Relaxed structures from a DFT study of an ordered monolayer of the phosphonic acid C18H39O3P (R-PO(OH)2 → RPO3H* + H*, R = octadecyl, H* on a surface anion) on bare wurtzite ZnO(10-10)

They can include metastable forms, forms that only their symmetry keeps from distorting, and reference structures, such as a clean host or a free molecule. Many lattices were held, and may come from another functional. Learned potentials proposed many of the starting structures, and made any amorphous part.

A slab (36 C, 78 H, 30 O, 2 P and 24 Zn atoms), relaxed in rev-vdW-DF2 with the first 24 atoms held:
170
Lattice="9.677 0 0 0 5.1962 0 0 0 54" pbc="T T F"
O 1.611 1.972 1
O 4.837 1.972 1
O 8.062 1.972 1
Zn 1.607 0.163 1.344
Zn 4.833 0.163 1.344
Zn 8.059 0.163 1.344
Zn 3.224 2.578 1.815
Zn 6.45 2.578 1.815
Zn 9.676 2.578 1.815
O 3.22 4.541 1.964
O 6.446 4.541 1.964
O 9.671 4.541 1.964
O 0.003 1.941 3.765
O 3.228 1.941 3.765
O 6.454 1.941 3.765
Zn -0.001 5.179 3.878
Zn 3.225 5.179 3.878
Zn 6.45 5.179 3.878
Zn 1.616 2.556 4.675
Zn 4.841 2.556 4.675
Zn 8.067 2.556 4.675
O 1.612 4.53 4.758
O 4.838 4.53 4.758
O 8.064 4.53 4.758
O 1.608 1.944 6.591
O 4.859 1.939 6.583
O 8.058 1.946 6.606
Zn 1.598 5.161 6.638
Zn 4.88 5.157 6.643
Zn 8.056 5.153 6.668
O 3.236 4.508 7.53
Zn 0.001 2.548 7.581
Zn 3.24 2.521 7.554
Zn 6.445 2.543 7.608
O 0.007 4.538 7.618
O 6.451 4.537 7.662
O 3.253 1.902 9.435
Zn 3.251 5.134 9.365
O 0.012 1.939 9.483
O 6.413 1.93 9.497
Zn 9.654 5.157 9.511
Zn 6.489 5.153 9.576
Zn 8.069 2.559 10.432
O 1.647 4.47 10.363
O 4.81 4.456 10.438
O 8.092 4.52 10.446
Zn 1.63 2.457 10.468
Zn 4.836 2.441 10.558
H 1.974 4.723 11.302
H 4.429 4.72 11.352
H 8.333 4.793 11.77
O 1.909 2.038 12.319
O 7.715 2.242 12.292
O 4.502 1.969 12.424
O 3.172 5.016 12.358
P 3.147 1.277 12.844
O 8.614 5.079 12.795
P 7.858 1.13 13.322
H 5.685 1.239 13.273
O 6.397 0.731 13.797
H 0.105 1.918 14.338
C 3.05 1.314 14.643
H 2.15 3.282 14.58
H 7.735 3.593 14.633
C 8.78 1.699 14.749
H 2.198 0.65 14.879
H 3.951 0.822 15.051
C 2.818 2.706 15.246
H 3.77 3.267 15.279
C 8.171 2.947 15.412
H 8.884 0.858 15.459
H 8.995 3.531 15.861
H 6.294 2.076 16.082
H 6.094 4.556 16.287
H 1.2 4.524 16.411
C 7.128 2.671 16.497
H 1.292 1.965 16.573
C 2.183 2.619 16.636
C 6.599 3.979 17.087
C 1.751 3.972 17.199
H 2.87 2.115 17.343
H 7.58 2.054 17.3
H 2.637 4.592 17.435
H 7.458 4.601 17.409
H 4.657 0.516 18.044
H 4.777 3.196 17.963
H 9.493 0.524 18.116
H 9.666 3.199 18.179
C 5.65 3.803 18.271
C 0.851 3.848 18.427
C 5.172 5.139 18.842
C 0.336 5.191 18.94
H 6.052 0.554 19.124
H 6.155 3.222 19.068
H 1.191 0.641 19.217
H 1.394 3.324 19.239
H 3.25 1.709 19.79
H 8.04 1.745 19.834
H 3.369 4.382 19.773
H 8.201 4.424 19.84
C 4.244 5.002 20.048
C 9.062 5.058 20.128
C 3.764 1.149 20.597
C 8.557 1.204 20.652
H 4.639 1.767 20.876
H 9.42 1.838 20.93
H 4.765 4.442 20.85
H 9.573 4.513 20.947
H 1.956 0.395 21.521
H 1.827 2.918 21.526
H 6.745 0.448 21.566
H 6.613 2.97 21.571
C 2.828 1.018 21.798
C 7.615 1.073 21.847
C 2.34 2.363 22.336
C 7.127 2.417 22.383
H 3.344 0.465 22.608
H 3.212 2.986 22.617
H 8.129 0.52 22.659
H 7.998 3.041 22.662
H 0.528 1.612 23.253
H 5.314 1.67 23.302
H 0.397 4.134 23.26
H 5.198 4.194 23.314
C 1.399 2.235 23.534
C 6.189 2.289 23.582
C 0.911 3.579 24.071
C 5.709 3.635 24.123
H 1.912 1.68 24.345
H 6.702 1.731 24.391
H 1.783 4.202 24.351
H 6.584 4.252 24.404
H 8.649 0.155 25.007
H 8.775 2.83 24.988
H 3.894 2.89 25.039
H 3.776 0.216 25.062
C 9.649 3.449 25.27
C 4.769 3.506 25.321
C 9.167 4.794 25.813
C 4.29 4.85 25.867
H 0.365 0.218 26.088
H 5.167 0.27 26.147
H 0.485 2.89 26.077
H 5.281 2.944 26.128
H 7.36 4.046 26.742
H 2.365 1.43 26.826
H 7.232 1.369 26.768
H 2.478 4.104 26.785
C 8.236 4.664 27.018
C 3.356 4.717 27.069
C 7.76 0.812 27.567
C 2.882 0.862 27.625
H 8.638 1.432 27.833
H 8.754 4.105 27.822
H 3.76 1.475 27.906
H 3.869 4.149 27.87
H 1.071 0.125 28.546
H 5.961 0.075 28.515
H 5.861 2.62 28.563
H 0.982 2.671 28.615
C 1.952 0.728 28.832
C 6.844 0.684 28.785
C 6.392 2.036 29.334
C 1.498 2.077 29.388
H 7.371 0.118 29.576
H 2.468 0.153 29.624
H 7.254 2.639 29.663
H 2.359 2.672 29.736
H 5.712 1.921 30.194
H 0.806 1.957 30.236

A slab (36 C, 78 H, 30 O, 2 P and 24 Zn atoms), relaxed in rev-vdW-DF2 with the first 24 atoms held:
170
Lattice="-6.4513 5.1962 0 -3.2257 -5.1962 0 0 0 54" pbc="T T F"
O -4.84 -3.225 1
O -8.066 1.972 1
O -4.84 1.972 1
Zn -8.07 0.163 1.344
Zn -4.844 0.163 1.344
Zn -1.618 0.163 1.344
Zn -3.227 -2.618 1.815
Zn -6.453 2.578 1.815
Zn -3.227 2.578 1.815
O -6.457 -0.655 1.964
O -3.231 -0.655 1.964
O -6.457 4.541 1.964
O -3.223 -3.256 3.765
O -6.449 1.941 3.765
O -3.223 1.941 3.765
Zn -6.452 -0.017 3.878
Zn -3.227 -0.017 3.878
Zn -6.452 5.179 3.878
Zn -4.836 -2.64 4.675
Zn -8.061 2.556 4.675
Zn -4.836 2.556 4.675
O -8.065 -0.666 4.758
O -4.839 -0.666 4.758
O -1.613 -0.666 4.758
O -4.83 -3.237 6.592
Zn -8.049 -0.042 6.643
Zn -1.632 -0.021 6.643
O -8.071 1.938 6.586
O -4.828 1.939 6.602
Zn -4.832 -0.047 6.668
O -6.458 4.505 7.544
Zn -3.218 -2.617 7.57
O -6.456 -0.665 7.627
Zn -6.458 2.517 7.57
Zn -3.212 2.534 7.597
O -3.214 -0.631 7.658
O -3.21 -3.253 9.44
Zn -0.01 -0.011 9.362
Zn -6.403 -0.055 9.523
O -6.466 1.929 9.476
O -3.181 1.921 9.492
Zn -3.259 -0.058 9.588
O -8.1 -0.681 10.373
O -1.555 -0.713 10.425
Zn -4.827 2.501 10.405
Zn -4.803 -2.662 10.508
O -4.854 -0.705 10.477
Zn -8.055 2.457 10.52
H -8.415 -0.459 11.323
H -1.218 -0.465 11.353
H -5.169 -0.439 11.842
O -4.75 2.276 12.297
O -4.539 -3.248 12.355
O -1.962 -3.093 12.369
O -6.372 5.029 12.431
O -5.464 -0.151 12.837
P -3.188 -3.893 12.867
H -2.499 1.301 13.1
P -4.711 1.132 13.299
O -3.212 0.758 13.612
H -3.63 -1.596 14.438
H -6.513 1.917 14.582
C -3.253 -3.721 14.668
H -4.667 3.655 14.69
C -5.47 1.65 14.83
H -4.229 -4.131 14.988
H -2.016 -1.977 15.01
C -3.079 -2.262 15.121
H -8.928 0.819 15.098
C -4.722 2.842 15.438
H -5.491 0.787 15.521
H -3.679 2.548 15.659
H -3.202 0.131 16.294
H -6.422 3.683 16.465
H -4.655 -2.03 16.586
C -3.548 -1.992 16.557
H -7.663 0.093 16.61
C -5.394 3.351 16.708
C -3.059 -0.635 17.08
H -3.2 -2.795 17.236
H -1.965 -0.692 17.242
C -7.858 -0.697 17.363
H -5.503 2.52 17.433
H -6.862 -1.053 17.69
H -3.164 -4.977 18.212
H -4.808 0.027 18.171
H -3.023 1.872 18.16
C -3.734 -0.164 18.371
H -7.72 1.877 18.365
C -8.604 -0.087 18.544
C -3.094 1.101 18.953
H -3.706 -0.972 19.128
H -2.05 0.874 19.245
C -7.895 1.118 19.153
H -5.536 4.337 19.322
H -6.891 0.816 19.512
H -4.869 1.957 19.847
H -3.241 -3.177 19.939
H -6.23 -1.522 19.984
H -1.414 -1.455 20.08
C -3.841 1.683 20.156
C -2.228 -3.446 20.299
C -6.381 -2.289 20.769
C -1.556 -2.207 20.881
H -3.957 0.901 20.932
H -5.367 -2.572 21.112
H -8.831 1.001 21.099
H -6.991 2.724 21.232
H -4.944 3.808 21.59
H -3.357 -1.315 21.675
H -6.314 0.316 21.759
H -1.522 0.408 21.828
C -7.156 -1.672 21.936
C -2.342 -1.584 22.031
C -6.476 -0.445 22.547
C -1.671 -0.348 22.624
H -4.082 2.759 22.722
H -2.49 -2.34 22.826
H -5.467 -0.728 22.907
H -0.657 -0.62 22.978
H -8.276 0.457 23.341
H -3.469 0.552 23.416
H -6.433 2.171 23.512
H -4.841 -2.94 23.599
C -7.265 0.181 23.699
C -2.459 0.271 23.775
C -6.594 1.414 24.305
C -5.006 -3.701 24.386
H -7.422 -0.577 24.492
H -2.619 -0.492 24.562
H -3.999 -3.986 24.749
H -5.585 1.139 24.67
H -1.947 -2.876 25.086
H -3.581 2.402 25.169
H -6.555 4.033 25.272
H -4.952 -1.098 25.372
C -5.801 -3.082 25.534
C -7.39 2.042 25.45
C -6.72 3.273 26.061
C -5.122 -1.862 26.156
H -7.553 1.284 26.241
H -2.744 1.35 26.317
H -5.712 2.995 26.429
H -4.117 -2.15 26.521
H -2.072 -1.013 26.836
H -6.925 -0.959 26.934
H -3.455 -4.507 27.064
H -5.074 0.742 27.144
C -1.069 -1.302 27.207
C -5.921 -1.244 27.303
C -0.396 -0.084 27.839
C -5.248 -0.022 27.927
H -7.694 3.128 27.987
H -6.089 -2.008 28.085
H -9.067 -0.37 28.204
H -4.246 -0.308 28.301
H -2.196 0.814 28.624
H -7.054 0.883 28.69
H -3.562 -2.673 28.885
H -5.203 2.603 28.924
C -1.196 0.521 28.993
C -6.054 0.6 29.068
C -3.737 -3.466 29.631
C -5.375 1.823 29.684
H -1.371 -0.258 29.76
H -6.229 -0.166 29.848
H -2.758 -3.743 30.056
H -4.393 1.557 30.112
H -4.345 -3.033 30.442
H -5.983 2.267 30.488

A slab (36 C, 78 H, 30 O, 2 P and 24 Zn atoms), relaxed in rev-vdW-DF2 with the first 24 atoms held:
170
Lattice="9.677 0 0 0 5.1962 0 0 0 54" pbc="T T F"
O 1.611 1.972 1
O 4.837 1.972 1
O 8.062 1.972 1
Zn 1.607 0.163 1.344
Zn 4.833 0.163 1.344
Zn 8.059 0.163 1.344
Zn 3.224 2.578 1.815
Zn 6.45 2.578 1.815
Zn 9.676 2.578 1.815
O 3.22 4.541 1.964
O 6.446 4.541 1.964
O 9.671 4.541 1.964
O 0.003 1.941 3.765
O 3.228 1.941 3.765
O 6.454 1.941 3.765
Zn -0.001 5.179 3.878
Zn 3.225 5.179 3.878
Zn 6.45 5.179 3.878
Zn 1.616 2.556 4.675
Zn 4.841 2.556 4.675
Zn 8.067 2.556 4.675
O 1.612 4.53 4.758
O 4.838 4.53 4.758
O 8.064 4.53 4.758
O 1.628 1.942 6.583
O 8.055 1.948 6.598
O 4.822 1.952 6.609
Zn 1.657 5.16 6.642
Zn 8.047 5.164 6.637
Zn 4.826 5.159 6.666
O 0.01 4.511 7.524
Zn 0.013 2.523 7.562
Zn 3.209 2.555 7.612
Zn 6.442 2.551 7.581
O 6.454 4.542 7.616
O 3.227 4.548 7.667
O 0.028 1.91 9.449
Zn 0.041 5.142 9.355
O 3.156 1.946 9.498
O 6.437 1.943 9.488
Zn 6.417 5.159 9.507
Zn 3.27 5.174 9.582
O 8.097 4.474 10.343
Zn 8.079 2.468 10.431
Zn 4.811 2.563 10.442
O 1.598 4.468 10.427
O 4.864 4.519 10.461
Zn 1.613 2.449 10.616
H 8.436 4.741 11.273
H 1.213 4.759 11.332
H 5.112 4.808 11.767
O 4.303 2.065 12.235
O 8.238 2.015 12.317
O 9.64 5.091 12.289
O 1.133 2.142 12.474
P 9.555 1.323 12.849
O 5.439 5.05 12.795
P 4.983 1.244 13.328
H 7.029 2.039 13.304
O 6.238 1.967 13.951
H 7.92 4.795 14.297
H 2.899 1.523 14.384
H 3.115 4.251 14.472
C 9.329 1.234 14.647
C 3.853 1.08 14.72
H 8.727 2.107 14.948
H 0.637 1.344 15.13
H 9.413 4.316 15.1
C 8.645 5.111 15.069
C 3.631 4.852 15.244
H 4.601 4.353 15.425
H 4.25 1.729 15.52
H 6.805 3.377 16.031
H 7.078 0.726 16.305
H 1.842 2.98 16.253
C 7.91 0.004 16.409
H 1.896 0.302 16.36
C 2.804 4.89 16.529
C 7.364 3.843 16.866
H 8.211 3.163 17.082
C 2.377 3.524 17.055
H 8.578 0.416 17.19
H 3.376 0.23 17.313
H 3.269 2.915 17.299
H 5.447 2.035 17.765
H 5.584 4.564 17.866
H 0.484 1.733 17.994
H 0.593 4.251 18.031
C 6.458 3.924 18.097
C 1.474 3.629 18.282
C 5.972 2.558 18.59
H 6.845 1.923 18.834
C 1.001 2.278 18.808
H 6.994 4.436 18.92
H 1.876 1.655 19.077
H 2.007 4.174 19.087
H 4.052 0.743 19.507
H 4.168 3.268 19.559
H 8.745 0.5 19.717
H 8.871 3.02 19.735
C 5.048 2.643 19.807
C 0.066 2.395 20.009
C 4.574 1.283 20.322
C 9.258 1.046 20.533
H 5.451 0.658 20.578
H 5.571 3.178 20.625
H 0.453 0.42 20.807
H 0.581 2.943 20.824
H 2.647 4.68 21.242
H 2.771 2.008 21.279
H 7.319 4.465 21.445
C 3.648 1.382 21.535
H 7.447 1.789 21.454
C 8.319 1.165 21.731
C 3.167 0.026 22.056
H 4.041 4.597 22.32
C 7.835 5.013 22.258
H 4.17 1.921 22.351
H 8.833 1.715 22.545
H 8.708 4.388 22.53
H 1.362 0.763 23
H 1.227 3.438 22.976
H 6.028 0.561 23.188
H 5.897 3.237 23.185
C 2.236 0.136 23.264
C 6.901 5.134 23.46
C 1.749 3.981 23.789
C 6.419 3.786 23.994
H 2.756 0.678 24.079
H 2.621 3.353 24.056
H 7.419 0.488 24.271
H 7.293 3.162 24.262
H 9.479 2.207 24.72
H 9.624 4.727 24.731
H 4.486 2.014 24.941
H 4.617 4.536 24.93
C 0.819 4.098 24.997
C 5.491 3.913 25.201
C 0.33 2.751 25.528
C 5.009 2.569 25.745
H 1.202 2.12 25.791
H 1.342 4.642 25.808
H 5.883 1.946 26.016
H 6.014 4.467 26.006
H 8.052 0.991 26.491
H 8.214 3.505 26.477
H 3.088 0.797 26.709
C 9.086 2.877 26.741
H 3.207 3.321 26.676
C 4.083 2.703 26.953
C 8.6 1.534 27.286
H 9.473 0.9 27.534
C 3.606 1.363 27.509
H 9.615 3.425 27.545
H 4.482 0.748 27.791
H 4.604 3.265 27.753
H 6.828 2.291 28.268
H 6.687 4.944 28.298
H 1.797 2.109 28.427
C 7.705 1.666 28.519
H 1.691 4.762 28.489
C 2.674 1.5 28.714
C 7.239 0.317 29.065
C 2.209 0.154 29.265
H 8.253 2.216 29.307
H 8.097 4.894 29.376
H 3.191 2.07 29.509
H 3.063 4.747 29.614
H 6.575 0.435 29.936
H 1.514 0.276 30.111

A slab (18 C, 39 H, 19 O, 1 P and 16 Zn atoms), relaxed in rev-vdW-DF2 with the first 16 atoms held:
93
Lattice="6.4513 0 0 0 5.1962 0 0 0 54" pbc="T T F"
O 1.611 1.972 1
O 4.837 1.972 1
Zn 1.607 0.163 1.344
Zn 4.833 0.163 1.344
Zn 3.224 2.578 1.815
Zn 6.45 2.578 1.815
O 3.22 4.541 1.964
O 6.446 4.541 1.964
O 0.003 1.941 3.765
O 3.228 1.941 3.765
Zn 3.225 5.179 3.878
Zn 6.45 5.179 3.878
Zn 1.616 2.556 4.675
Zn 4.841 2.556 4.675
O 1.612 4.53 4.758
O 4.838 4.53 4.758
O 1.646 1.944 6.592
O 4.813 1.944 6.593
Zn 1.656 5.158 6.649
Zn 4.803 5.158 6.649
Zn 0.004 2.525 7.532
O 0.004 4.513 7.519
Zn 3.229 2.551 7.628
O 3.23 4.548 7.697
O 0.008 1.911 9.402
Zn 0.013 5.143 9.355
O 3.227 1.948 9.531
Zn 3.233 5.174 9.608
O 1.577 4.479 10.421
O 4.895 4.472 10.417
Zn 1.59 2.464 10.52
Zn 4.872 2.455 10.51
H 5.283 4.728 11.345
H 1.172 4.737 11.354
O 1.281 2.029 12.344
O 5.13 1.962 12.325
O 0.034 5.017 12.352
P 6.447 1.3 12.821
H 2.017 4.567 14.52
C 6.398 1.432 14.616
H 2.049 1.862 14.836
H 5.997 2.444 14.805
H 5.641 0.71 14.969
C 1.282 1.255 15.345
C 1.788 5.016 15.505
H 3.827 3.066 15.831
H 3.821 0.4 15.925
H 0.992 4.389 15.953
H 1.166 1.689 16.354
C 3.026 4.998 16.407
C 3.571 3.616 16.757
H 5.617 4.201 17.153
H 2.787 0.335 17.349
H 5.47 1.663 17.255
H 2.778 3.023 17.251
C 4.792 3.676 17.674
C 5.279 2.304 18.136
H 0.889 2.883 18.447
H 0.774 0.362 18.524
H 4.557 4.298 18.56
H 4.471 1.798 18.698
C 0.085 2.357 19
C 0.584 0.977 19.425
H 2.641 1.562 19.732
H 2.574 4.243 19.784
H 6.344 2.975 19.899
H 6.234 0.451 19.98
C 1.846 1.023 20.282
C 2.357 4.84 20.691
H 4.397 0.263 21.048
H 4.4 2.95 21.076
H 1.653 1.627 21.19
H 1.555 4.292 21.223
C 3.6 4.899 21.575
C 4.132 3.527 21.983
H 6.195 1.7 22.36
H 6.129 4.221 22.44
H 3.375 0.293 22.484
H 3.326 2.951 22.476
C 5.34 3.606 22.916
C 5.915 2.241 23.285
H 1.469 0.382 23.661
H 1.473 2.912 23.734
H 5.127 1.627 23.761
H 5.053 4.148 23.838
C 0.675 2.312 24.215
C 1.228 0.937 24.587
H 3.272 1.578 24.997
H 0.436 0.351 25.089
H 0.401 2.86 25.137
C 2.464 1.004 25.482
H 2.857 0 25.71
H 2.235 1.502 26.439

A slab (18 C, 39 H, 19 O, 1 P and 16 Zn atoms), relaxed in rev-vdW-DF2 with the first 16 atoms held:
93
Lattice="-3.2257 5.1962 0 -3.2257 -5.1962 0 0 0 54" pbc="T T F"
O -4.84 1.972 1
O -1.615 1.972 1
Zn -4.844 0.163 1.344
Zn -1.618 0.163 1.344
Zn -3.227 -2.618 1.815
Zn -3.227 2.578 1.815
O -3.231 -0.655 1.964
O -3.231 4.541 1.964
O -3.223 -3.255 3.765
O -3.223 1.941 3.765
Zn -3.227 -0.017 3.878
Zn -3.227 5.179 3.878
Zn -4.836 2.556 4.675
Zn -1.61 2.556 4.675
O -4.839 -0.666 4.758
O -1.613 -0.666 4.758
Zn -4.834 -0.036 6.643
O -4.849 1.947 6.59
O -1.609 1.947 6.596
Zn -1.608 -0.035 6.658
Zn -3.228 -2.676 7.608
O -3.224 -0.685 7.59
Zn -3.231 2.568 7.55
O -3.216 4.56 7.629
Zn -3.31 -0.039 9.447
O -3.271 1.938 9.414
O -3.23 -3.267 9.528
Zn -6.338 -0.056 9.533
O -1.615 -0.664 10.365
O -4.796 -0.724 10.529
Zn -4.848 2.52 10.484
Zn -1.665 2.528 10.469
H -1.67 -0.188 11.24
H -4.334 -0.412 11.984
O -2.028 1.376 12.047
O -4.426 2.278 12.356
O -3.882 -0.163 12.896
P -3.34 1.325 12.878
H -4.047 -3.658 14.183
H -3.108 2.907 14.539
C -2.944 1.815 14.567
C -1.511 1.515 15.044
H -1.654 -0.656 15.202
H -3.708 1.397 15.246
H -5.698 -0.171 15.418
H -4.42 -2.854 15.702
C -1.342 0.209 15.821
C -6.346 0.04 16.292
H -2.768 -4.186 16.698
H -2.017 0.22 16.699
H -4.022 -1.234 16.932
H -3.232 3.177 16.982
C -2.907 4.165 17.361
C -4.676 -1.111 17.818
H -3.556 4.38 18.232
H -2.312 -2.511 18.286
H -4.382 -0.143 18.268
H -1.497 1.994 18.379
C -4.392 -2.237 18.811
C -2.917 -2.334 19.197
H -2.578 -1.358 19.598
H -5.005 -2.089 19.722
H -3.769 1.494 19.677
H -2.962 -4.406 19.828
C -2.619 -3.428 20.222
C -4.366 1.674 20.592
H -4.025 2.652 20.985
H -3.216 -3.247 21.136
H -1.99 0.294 21.07
H -4.411 -0.394 21.227
C -4.064 0.583 21.618
C -2.585 0.483 21.985
H -2.237 1.462 22.373
H -4.657 0.768 22.534
H -3.44 4.269 22.492
H -2.636 -1.582 22.633
C -2.289 -0.603 23.019
C -0.812 -0.705 23.397
H -0.458 0.281 23.757
H -4.912 -2.091 23.94
H -2.888 -0.411 23.93
H -4.129 2.45 24.101
C -3.762 3.431 24.463
C -2.289 3.305 24.847
H -5.153 -0.922 25.243
H -3.156 -3.321 25.371
H -1.132 -1.535 25.368
H -2.389 1.241 25.476
C -2.026 2.205 25.878
C -3.777 -3.116 26.258
H -3.404 -2.182 26.711
H -2.63 2.403 26.783
H -3.609 -3.931 26.98

A slab (18 C, 39 H, 19 O, 1 P and 16 Zn atoms), relaxed in rev-vdW-DF2 with the first 16 atoms held:
93
Lattice="6.4513 0 0 0 5.1962 0 0 0 54" pbc="T T F"
O 1.611 1.972 1
O 4.837 1.972 1
Zn 1.607 0.163 1.344
Zn 4.833 0.163 1.344
Zn 3.224 2.578 1.815
Zn 6.45 2.578 1.815
O 3.22 4.541 1.964
O 6.446 4.541 1.964
O 0.003 1.941 3.765
O 3.228 1.941 3.765
Zn 3.225 5.179 3.878
Zn 6.45 5.179 3.878
Zn 1.616 2.556 4.675
Zn 4.841 2.556 4.675
O 1.612 4.53 4.758
O 4.838 4.53 4.758
O 1.643 1.939 6.595
O 4.825 1.941 6.586
Zn 1.631 5.151 6.652
Zn 4.815 5.158 6.651
Zn 0.004 2.531 7.537
Zn 3.24 2.538 7.616
O 6.442 4.521 7.564
O 3.228 4.533 7.653
O 0.008 1.911 9.406
Zn 0.057 5.132 9.429
O 3.273 1.928 9.523
Zn 3.141 5.145 9.551
Zn 1.618 2.54 10.43
Zn 4.899 2.447 10.516
O 1.57 4.492 10.455
O 4.84 4.464 10.451
H 4.919 4.909 11.334
H 1.034 4.682 11.873
O 5.251 1.517 12.195
O 1.349 2.033 12.284
O 0.471 4.882 12.737
P 0.177 1.239 12.86
C 0.026 1.597 14.614
H 6.049 2.615 14.657
H 2.149 4.834 14.694
H 2.103 2.138 14.867
H 5.723 0.904 15.03
C 1.345 1.534 15.396
C 1.891 0.127 15.65
H 3.946 3.445 15.97
H 3.898 0.778 16.1
H 1.098 4.697 16.107
H 1.182 2.03 16.371
C 3.112 0.158 16.57
C 3.68 3.977 16.905
H 5.716 4.581 17.319
H 5.598 2.04 17.36
H 2.892 3.364 17.384
H 2.849 0.678 17.512
C 4.898 4.034 17.826
C 5.4 2.656 18.256
H 1.01 3.229 18.574
H 0.881 0.704 18.654
H 4.654 4.632 18.726
H 4.596 2.129 18.805
C 0.204 2.705 19.124
C 0.697 1.324 19.552
H 2.761 1.893 19.851
H 2.668 4.574 19.928
H 0.01 3.322 20.023
H 6.346 0.804 20.111
C 1.961 1.367 20.408
C 2.461 5.183 20.83
H 4.507 0.594 21.177
H 4.494 3.282 21.209
H 1.774 1.982 21.309
H 1.655 4.649 21.371
C 3.709 0.04 21.708
C 4.234 3.861 22.116
H 6.296 2.024 22.484
H 3.492 0.634 22.617
H 3.425 3.29 22.613
H 6.236 4.543 22.568
C 5.445 3.931 23.045
C 6.015 2.562 23.411
H 1.567 0.698 23.779
H 5.225 1.949 23.882
H 1.574 3.228 23.871
H 5.164 4.473 23.97
C 0.773 2.625 24.344
C 1.322 1.246 24.708
H 3.365 1.882 25.137
H 0.527 0.658 25.201
H 0.496 3.167 25.27
C 2.554 1.303 25.61
H 2.944 0.296 25.829
H 2.32 1.789 26.571

A slab (16 O and 16 Zn atoms), relaxed in rev-vdW-DF2 with the first 16 atoms held:
32
Lattice="6.4513 0 0 0 5.1962 0 0 0 54" pbc="T T F"
O 1.611 1.972 1
O 4.837 1.972 1
Zn 1.607 0.163 1.344
Zn 4.833 0.163 1.344
Zn 3.224 2.578 1.815
Zn 6.45 2.578 1.815
O 3.22 4.541 1.964
O 6.446 4.541 1.964
O 0.003 1.941 3.765
O 3.228 1.941 3.765
Zn 3.225 5.179 3.878
Zn 6.45 5.179 3.878
Zn 1.616 2.556 4.675
Zn 4.841 2.556 4.675
O 1.612 4.53 4.758
O 4.838 4.53 4.758
O 1.613 1.925 6.585
O 4.838 1.925 6.585
Zn 1.612 5.133 6.675
Zn 4.837 5.133 6.675
Zn 0 2.552 7.517
Zn 3.225 2.552 7.518
O 3.224 4.527 7.632
O 6.45 4.527 7.63
O 0 1.913 9.449
O 3.225 1.913 9.45
Zn 3.222 5.135 9.605
Zn 6.448 5.134 9.604
Zn 1.612 2.723 10.134
Zn 4.838 2.723 10.132
O 1.61 4.549 10.479
O 4.836 4.549 10.479
